Relaxed structures: I-4 Ni3P(110) on C2/m Zn2V2O7(110)

3 cells of Ni3P(110) on 3 of Zn2V2O7(110), with [1-11] along [1-12]; the film is strained by +1.7% and −4.8% in the plane and +2.3% along its normal. The learned potential PET-MAD placed the film on the substrate, for up to three pairs of terminations. DFT then relaxed up to 6 Å on each side of the interface, with the rest of the substrate held and the rest of the film rigid, and the same atoms of each slab alone.

The interface (72 Ni, 84 O, 24 P, 24 V and 24 Zn atoms), relaxed in r2SCAN+rVV10:
228
Lattice="4.1871 5.263 0 -10.7157 5.263 0 0 0 46.08" pbc="T T F"
O -0.397 2.389 6.882
O -6.145 7.652 6.882
O -1.177 7.651 6.882
O -8.013 5.341 7.014
O -3.045 5.341 7.014
O 1.923 5.341 7.014
Zn -3.969 3.667 7.523
Zn 0.999 3.667 7.523
Zn -4.749 8.93 7.523
V -1.498 1.421 7.737
V -7.246 6.684 7.737
V -2.279 6.684 7.737
O -2.657 2.457 8.49
O -8.405 7.72 8.49
O -3.438 7.72 8.49
O -0.551 0.749 9.052
O -6.299 6.012 9.052
O -1.331 6.012 9.052
O -4.587 3.949 9.376
O 0.381 3.949 9.376
O -5.367 9.212 9.376
V -5.516 5.05 10.262
V -0.548 5.051 10.262
V -6.296 10.313 10.262
Zn -3.144 2.77 10.518
Zn 1.823 2.77 10.518
Zn -3.925 8.033 10.518
O -6.872 4.314 11.095
O -1.905 4.314 11.095
O 3.063 4.314 11.095
O -9.562 6.228 11.065
O -4.594 6.228 11.065
O 0.373 6.228 11.065
O -4.392 3.762 11.923
O 0.576 3.763 11.923
O -5.172 9.025 11.923
O -1.654 1.865 12.062
O -7.402 7.128 12.062
O -2.434 7.128 12.062
Zn -8.09 5.306 12.469
Zn -3.122 5.306 12.469
Zn 1.846 5.306 12.469
V -5.703 3.072 12.829
V -0.735 3.072 12.829
V -6.483 8.335 12.829
O -6.622 4.16 13.758
O -1.654 4.16 13.758
O -7.402 9.423 13.758
O 0.142 2.174 14.044
O -5.606 7.437 14.044
O -0.638 7.437 14.044
O -8.777 5.451 14.331
O -3.81 5.451 14.331
O 1.158 5.451 14.331
V -9.696 6.539 15.26
V -4.728 6.539 15.26
V 0.239 6.539 15.26
Zn -7.309 4.305 15.62
Zn -2.341 4.305 15.62
Zn 2.626 4.305 15.62
O -3.029 2.483 16.027
O 1.939 2.483 16.027
O -3.81 7.746 16.027
O -0.305 0.594 16.183
O -6.053 5.856 16.183
O -1.086 5.856 16.183
O -8.565 5.299 16.937
O -3.597 5.299 16.937
O 1.37 5.299 16.937
O -5.841 3.409 17.093
O -0.873 3.409 17.093
O -6.622 8.672 17.093
Zn -1.561 1.587 17.501
Zn -7.309 6.85 17.501
Zn -2.341 6.85 17.501
V -4.922 4.617 17.861
V 0.045 4.617 17.861
V -5.703 9.88 17.861
O -0.093 0.442 18.789
O -5.841 5.705 18.789
O -0.873 5.705 18.789
O -4.045 3.719 19.076
O 0.923 3.719 19.076
O -4.825 8.982 19.076
O -2.249 1.733 19.362
O -7.997 6.996 19.362
O -3.029 6.996 19.362
V -3.167 2.821 20.291
V 1.801 2.82 20.291
V -3.948 8.084 20.291
Zn -0.78 0.587 20.651
Zn -6.529 5.85 20.651
Zn -1.561 5.85 20.651
O -2.215 4.021 21.02
O -7.175 3.982 21.105
O 2.752 4.024 21.056
O 0.503 2.102 21.212
O -5.251 7.423 21.22
O -0.283 7.388 21.227
O -1.993 1.585 22.035
O -7.775 6.837 21.96
O 0.01 4.85 22.099
O -4.898 4.857 22.078
O -2.68 6.671 22.107
O -10.04 5.001 22.188
Zn -6.549 8.425 22.362
Zn -5.797 3.119 22.45
Zn -0.812 3.128 22.521
V 0.959 5.97 22.937
V -9.166 6.27 22.877
V -3.659 5.543 22.993
O -2.629 4.248 23.709
O 0.613 2.169 23.79
O 0.015 6.909 23.938
O 1.97 4.985 23.981
O -8.285 5.431 24.163
O -4.303 6.355 24.278
O -6.277 3.424 24.395
O -6.664 8.312 24.352
V 3.042 4.248 25.151
V -7.313 4.512 25.27
V -2.492 4.084 25.506
Zn -5.417 7.299 25.53
Zn -1.081 7.32 25.494
O -1.242 3.022 25.651
Zn 0.47 2.072 25.796
O -0.18 0.144 25.861
O -2.012 5.687 26.024
O -4.247 8.79 26.137
O -3.928 3.38 26.21
O -6.418 5.711 26.177
O 2.038 3.472 26.305
Ni -4.541 2.776 27.963
Ni -1.925 5.692 28.01
Ni -6.732 6.173 28.014
Ni 1.767 4.32 28.056
Ni -4.118 9.188 28.081
Ni 0.189 2.187 28.293
P -8.856 6.085 28.434
Ni -2.122 3.041 28.529
P -0.317 4.305 28.481
P -2.438 7.844 28.454
Ni -6.458 10.082 28.492
Ni -4.259 6.579 28.566
P -1.56 0.954 28.836
P -5.865 8.016 28.88
P -3.645 4.554 28.973
Ni 0.519 6.167 29.27
Ni -5.793 4.421 29.377
Ni -7.978 7.865 29.377
Ni -1.638 4.703 30.28
Ni -7.959 5.347 30.308
Ni -1.578 7.118 30.311
Ni -3.789 8.214 30.306
Ni 0.53 1.1 30.371
Ni 0.58 3.58 30.384
Ni -3.828 3.171 30.713
Ni 2.517 4.922 30.666
Ni -6.019 6.681 30.692
Ni -1.658 2.126 30.837
Ni -6.019 9.146 30.834
Ni -3.851 5.665 30.897
Ni -6.112 4.168 31.723
Ni 0.256 5.92 31.674
Ni -8.285 7.671 31.72
P -0.701 3.928 32.072
P -9.197 5.681 32.095
P -2.855 7.437 32.066
P -4.145 4.283 32.626
P 2.218 6.036 32.589
P -6.316 7.798 32.602
Ni 0.03 1.952 32.726
Ni -2.137 5.458 32.717
Ni -4.323 8.965 32.717
Ni -2.514 2.872 33.077
Ni 1.306 4.09 33.053
Ni -7.22 5.841 33.069
Ni -4.702 6.391 33.094
Ni -0.859 7.585 33.053
Ni -6.87 9.898 33.07
Ni -0.802 4.03 34.394
Ni -5.606 4.421 34.427
Ni -9.341 5.785 34.394
Ni 0.757 6.175 34.427
Ni -2.978 7.539 34.394
Ni -7.782 7.929 34.427
Ni -1.028 1.215 34.766
Ni -3.205 4.724 34.766
Ni -5.381 8.232 34.766
P 0.808 2.597 34.856
P -7.732 4.352 34.856
P -1.369 6.106 34.856
P -2.501 2.718 35.384
P -4.677 6.226 35.384
P -6.853 9.735 35.384
Ni -4.692 2.639 35.723
Ni 1.671 4.393 35.723
Ni -6.869 6.147 35.723
Ni -0.546 2.871 36.622
Ni -9.086 4.625 36.622
Ni -2.722 6.38 36.622
Ni -6.907 3.574 36.763
Ni -0.543 5.328 36.763
Ni -9.083 7.082 36.763
Ni -0.61 0.39 37.119
Ni -2.778 1.419 37.082
Ni -2.786 3.899 37.119
Ni -4.954 4.928 37.082
Ni -4.963 7.407 37.119
Ni -7.131 8.437 37.082
Ni -4.983 2.499 38.081
Ni 1.38 4.253 38.081
Ni -7.159 6.007 38.081
P 0.457 2.346 38.622
P -8.082 4.101 38.622
P -1.719 5.855 38.622
Ni -1.127 3.788 38.952
Ni -9.666 5.542 38.952
Ni -3.303 7.296 38.952
P -3.022 2.651 39.052
P 3.341 4.405 39.052
P -5.198 6.159 39.052
Ni -1.336 1.27 39.242
Ni -6.031 4.192 39.236
Ni -3.513 4.778 39.242
Ni 0.332 5.947 39.236
Ni -8.207 7.701 39.236
Ni -5.689 8.287 39.242

The strained slab of I-4 Ni3P(110) alone (72 Ni and 24 P atoms), relaxed in r2SCAN+rVV10:
96
Lattice="4.1871 5.263 0 -10.7157 5.263 0 0 0 24" pbc="T T F"
Ni 0.171 2.222 6.48
Ni -4.603 2.636 6.488
Ni 1.76 4.39 6.489
Ni -2.005 5.731 6.48
Ni -6.779 6.145 6.49
Ni -4.181 9.24 6.48
P -0.349 4.348 6.631
P -8.889 6.103 6.633
P -2.526 7.856 6.63
Ni -2.146 3.109 6.796
Ni -4.322 6.617 6.796
Ni -6.499 10.126 6.798
P -1.584 1.032 7.08
P -3.761 4.541 7.08
P -5.936 8.05 7.081
Ni -5.863 4.381 7.617
Ni 0.5 6.136 7.617
Ni -8.039 7.891 7.619
Ni 0.535 1.166 8.607
Ni 0.555 3.608 8.61
Ni -1.641 4.675 8.607
Ni -7.985 5.361 8.61
Ni -1.622 7.116 8.609
Ni -3.817 8.182 8.607
Ni -3.843 3.191 8.945
Ni 2.52 4.945 8.945
Ni -6.019 6.699 8.946
Ni -1.668 2.147 9.091
Ni -3.844 5.655 9.09
Ni -6.021 9.163 9.092
Ni -6.119 4.182 9.976
Ni 0.244 5.937 9.975
Ni -8.296 7.691 9.976
P -0.687 3.944 10.346
P -9.227 5.698 10.346
P -2.864 7.453 10.346
P -4.145 4.296 10.849
P 2.218 6.05 10.849
P -6.322 7.804 10.85
Ni 0.018 1.968 10.985
Ni -2.158 5.476 10.984
Ni -4.333 8.984 10.985
Ni -2.527 2.885 11.332
Ni 1.307 4.099 11.324
Ni -7.232 5.853 11.324
Ni -4.703 6.393 11.332
Ni -0.869 7.607 11.324
Ni -6.88 9.902 11.332
Ni -0.813 4.04 12.649
Ni -9.353 5.794 12.649
Ni -2.989 7.548 12.649
Ni -5.618 4.43 12.682
Ni 0.746 6.184 12.682
Ni -7.794 7.939 12.682
Ni -1.04 1.224 13.02
Ni -3.216 4.733 13.02
Ni -5.392 8.241 13.02
P 0.796 2.606 13.111
P -7.744 4.361 13.111
P -1.38 6.115 13.111
P -2.512 2.727 13.639
P -4.688 6.235 13.639
P -6.865 9.744 13.639
Ni -4.704 2.648 13.977
Ni 1.66 4.402 13.977
Ni -6.88 6.156 13.977
Ni -0.558 2.88 14.877
Ni -9.097 4.635 14.877
Ni -2.734 6.389 14.877
Ni -6.918 3.583 15.018
Ni -0.555 5.337 15.018
Ni -9.094 7.091 15.018
Ni -2.79 1.429 15.337
Ni -4.966 4.937 15.337
Ni -7.142 8.446 15.337
Ni -0.622 0.399 15.374
Ni -2.798 3.908 15.374
Ni -4.974 7.417 15.374
Ni -4.995 2.508 16.335
Ni 1.369 4.262 16.335
Ni -7.171 6.016 16.335
P 0.446 2.355 16.877
P -8.094 4.11 16.877
P -1.73 5.864 16.877
Ni -1.138 3.797 17.207
Ni -9.678 5.551 17.207
Ni -3.315 7.305 17.207
P -3.034 2.66 17.307
P 3.33 4.414 17.307
P -5.21 6.168 17.307
Ni -1.348 1.279 17.497
Ni -6.042 4.202 17.491
Ni -3.524 4.787 17.497
Ni 0.321 5.956 17.491
Ni -8.219 7.71 17.491
Ni -5.7 8.296 17.497
